Relaxed structures: Nb3V5Pd

In Nb3V5Pd, every Pd atom was replaced by Ni, Ag or Pt. Each began in the structure of Nb3V5Pd, and the atoms and the lattice relaxed within its symmetry.

Nb3V5Ni (Imm2), relaxed in PBEsol (Quantum ESPRESSO):
{"group": "Imm2", "cell": {"a": 3.118, "b": 8.958, "c": 9.153}, "sites": [["Nb", "2a", 0, 0, 0.3277], ["Nb", "4d", 0, 0.3374, 0.3351], ["Ni", "2a", 0, 0, 0.0121], ["V", "2a", 0, 0, 0.656], ["V", "4d", 0, 0.3276, 0.6609], ["V", "4d", 0, 0.3291, 0.0062]]}

Nb3V5Ag (Imm2), relaxed in PBEsol (Quantum ESPRESSO):
{"group": "Imm2", "cell": {"a": 3.151, "b": 9.065, "c": 9.454}, "sites": [["Ag", "2a", 0, 0, 0.0209], ["Nb", "2a", 0, 0, 0.332], ["Nb", "4d", 0, 0.3362, 0.3287], ["V", "2a", 0, 0, 0.6444], ["V", "4d", 0, 0.3118, 0.6693], ["V", "4d", 0, 0.3321, 0.0033]]}

Nb3V5Pt (Imm2), relaxed in PBEsol (Quantum ESPRESSO):
{"group": "Imm2", "cell": {"a": 3.147, "b": 9.116, "c": 9.228}, "sites": [["Nb", "2a", 0, 0, 0.3317], ["Nb", "4d", 0, 0.3321, 0.3302], ["Pt", "2a", 0, 0, 0.0087], ["V", "2a", 0, 0, 0.6576], ["V", "4d", 0, 0.3256, 0.6644], ["V", "4d", 0, 0.3324, 0.0065]]}
